Relaxed surfaces of SiGeV2As2 (P-4m2)

Miller indices refer to the conventional cell with roughly a = 3.4 Å, c = 7.5 Å. A slab's termination, or an adsorbate's site, needn't be the most stable one. Unless it was free, the lattice is the bulk crystal's, which may come from another functional.

A (001) slab (4 As, 2 Ge, 2 Si and 4 V atoms), relaxed in RPBE:
12
Lattice="3.478 0 0 0 3.478 0 0 0 28.0274" pbc="T T F"
As 0 1.739 7.322
V 1.739 0 8.309
Si 0 0 10.221
Ge 1.739 1.739 10.239
V 0 1.739 12.18
As 1.739 0 13.186
As 0 1.739 14.841
V 1.739 0 15.847
Si 0 0 17.807
Ge 1.739 1.739 17.789
V 0 1.739 19.718
As 1.739 0 20.705

A (001) slab with H added as an adsorbate (16 As, 8 Ge, 1 H, 8 Si and 16 V atoms), relaxed in RPBE with the first 24 atoms held:
49
Lattice="6.9559 0 0 0 6.9559 0 0 0 28.0274" pbc="T T F"
As 0 1.739 6.072
As 3.478 1.739 6.072
As 0 5.217 6.072
As 3.478 5.217 6.072
V 1.739 0 7.059
V 5.217 0 7.059
V 1.739 3.478 7.059
V 5.217 3.478 7.059
Si 0 0 8.971
Si 3.478 0 8.971
Ge 1.739 1.739 8.989
Ge 5.217 1.739 8.989
Si 0 3.478 8.971
Si 3.478 3.478 8.971
Ge 1.739 5.217 8.989
Ge 5.217 5.217 8.989
V 0 1.739 10.93
V 3.478 1.739 10.93
V 0 5.217 10.93
V 3.478 5.217 10.93
As 1.739 0 11.936
As 5.217 0 11.936
As 1.739 3.478 11.936
As 5.217 3.478 11.936
As 3.479 1.74 13.593
As 6.955 1.741 13.593
As 0 5.216 13.593
As 3.477 5.216 13.593
V 1.738 0.002 14.594
V 1.74 3.476 14.604
V 5.216 3.479 14.604
V 5.218 6.955 14.599
Si 3.481 0 16.542
Si 6.953 0 16.545
Ge 1.739 1.74 16.544
Ge 5.217 1.737 16.541
Ge 1.739 5.217 16.54
Ge 5.217 5.219 16.544
Si 0.002 3.478 16.558
Si 3.476 3.478 16.561
V 3.497 1.754 18.478
V 6.936 1.757 18.478
V 3.494 5.203 18.478
V 6.94 5.2 18.478
As 1.738 0.002 19.444
As 5.218 0 19.487
As 1.74 3.477 19.487
As 5.215 3.479 19.487
H 1.737 0.003 20.979

A (001) slab with H added as an adsorbate (16 As, 8 Ge, 1 H, 8 Si and 16 V atoms), relaxed in RPBE with the first 24 atoms held:
49
Lattice="6.9559 0 0 0 6.9559 0 0 0 28.0274" pbc="T T F"
As 0 1.739 6.072
As 3.478 1.739 6.072
As 0 5.217 6.072
As 3.478 5.217 6.072
V 1.739 0 7.059
V 5.217 0 7.059
V 1.739 3.478 7.059
V 5.217 3.478 7.059
Si 0 0 8.971
Si 3.478 0 8.971
Ge 1.739 1.739 8.989
Ge 5.217 1.739 8.989
Si 0 3.478 8.971
Si 3.478 3.478 8.971
Ge 1.739 5.217 8.989
Ge 5.217 5.217 8.989
V 0 1.739 10.93
V 3.478 1.739 10.93
V 0 5.217 10.93
V 3.478 5.217 10.93
As 1.739 0 11.936
As 5.217 0 11.936
As 1.739 3.478 11.936
As 5.217 3.478 11.936
As 0 1.739 13.601
As 3.478 1.739 13.595
As 0 5.217 13.594
As 3.478 5.217 13.599
V 1.74 0 14.602
V 5.216 0 14.602
V 1.74 3.478 14.602
V 5.216 3.478 14.602
Ge 1.743 1.739 16.548
Ge 5.213 1.739 16.548
Si 0 3.481 16.561
Si 3.478 3.481 16.575
Ge 1.739 5.217 16.551
Ge 5.217 5.217 16.551
Si 0 6.953 16.561
Si 3.478 6.953 16.575
V 3.478 5.217 18.443
V 0 1.739 18.476
V 3.478 1.739 18.51
V 0 5.217 18.508
As 1.74 3.48 19.484
As 5.216 3.48 19.484
As 1.74 6.954 19.484
As 5.216 6.954 19.484
H 0 1.739 20.16

A (001) slab with OH added as an adsorbate (16 As, 8 Ge, 1 H, 1 O, 8 Si and 16 V atoms), relaxed in RPBE with the first 24 atoms held:
50
Lattice="6.9559 0 0 0 6.9559 0 0 0 28.0274" pbc="T T F"
As 0 1.739 6.072
As 3.478 1.739 6.072
As 0 5.217 6.072
As 3.478 5.217 6.072
V 1.739 0 7.059
V 5.217 0 7.059
V 1.739 3.478 7.059
V 5.217 3.478 7.059
Si 0 0 8.971
Si 3.478 0 8.971
Ge 1.739 1.739 8.989
Ge 5.217 1.739 8.989
Si 0 3.478 8.971
Si 3.478 3.478 8.971
Ge 1.739 5.217 8.989
Ge 5.217 5.217 8.989
V 0 1.739 10.93
V 3.478 1.739 10.93
V 0 5.217 10.93
V 3.478 5.217 10.93
As 1.739 0 11.936
As 5.217 0 11.936
As 1.739 3.478 11.936
As 5.217 3.478 11.936
As 0.001 1.74 13.593
As 3.477 1.74 13.594
As 0.001 5.216 13.593
As 3.477 5.216 13.594
V 1.738 0 14.596
V 5.218 0 14.598
V 1.738 3.478 14.603
V 5.217 3.478 14.605
Si 3.481 0 16.548
Si 6.953 0 16.549
Ge 1.739 1.739 16.544
Ge 5.217 1.737 16.54
Ge 1.739 5.217 16.544
Ge 5.217 5.219 16.54
Si 0.002 3.478 16.559
Si 3.476 3.478 16.558
V 3.497 1.757 18.474
V 6.936 1.756 18.479
V 3.497 5.199 18.474
V 6.936 5.2 18.479
As 1.742 0 19.402
As 5.211 0 19.512
As 1.74 3.478 19.499
As 5.216 3.478 19.488
O 1.668 0 21.247
H 2.583 0 21.583

A (001) slab with OH added as an adsorbate (16 As, 8 Ge, 1 H, 1 O, 8 Si and 16 V atoms), relaxed in RPBE with the first 24 atoms held:
50
Lattice="6.9559 0 0 0 6.9559 0 0 0 28.0274" pbc="T T F"
As 0 1.739 6.072
As 3.478 1.739 6.072
As 0 5.217 6.072
As 3.478 5.217 6.072
V 1.739 0 7.059
V 5.217 0 7.059
V 1.739 3.478 7.059
V 5.217 3.478 7.059
Si 0 0 8.971
Si 3.478 0 8.971
Ge 1.739 1.739 8.989
Ge 5.217 1.739 8.989
Si 0 3.478 8.971
Si 3.478 3.478 8.971
Ge 1.739 5.217 8.989
Ge 5.217 5.217 8.989
V 0 1.739 10.93
V 3.478 1.739 10.93
V 0 5.217 10.93
V 3.478 5.217 10.93
As 1.739 0 11.936
As 5.217 0 11.936
As 1.739 3.478 11.936
As 5.217 3.478 11.936
As 0.003 1.736 13.598
As 3.476 1.736 13.596
As 0.002 5.219 13.596
As 3.48 5.215 13.601
V 5.218 0.003 14.607
V 1.737 3.476 14.608
V 5.226 3.467 14.595
V 1.74 6.954 14.607
Si 3.486 3.469 16.545
Ge 5.23 5.206 16.525
Si 0 0.005 16.567
Ge 1.738 1.736 16.555
Ge 5.218 1.737 16.555
Si 0.007 3.475 16.57
Ge 1.743 5.22 16.563
Si 3.481 6.948 16.583
V 3.546 5.137 18.426
V 3.46 1.753 18.507
V 6.941 1.752 18.495
V 6.938 5.249 18.505
As 1.811 3.561 19.436
As 5.127 6.885 19.407
As 1.632 0.099 19.53
As 5.223 3.468 19.503
O 0.345 1.229 20.635
H 0.865 1.942 21.067
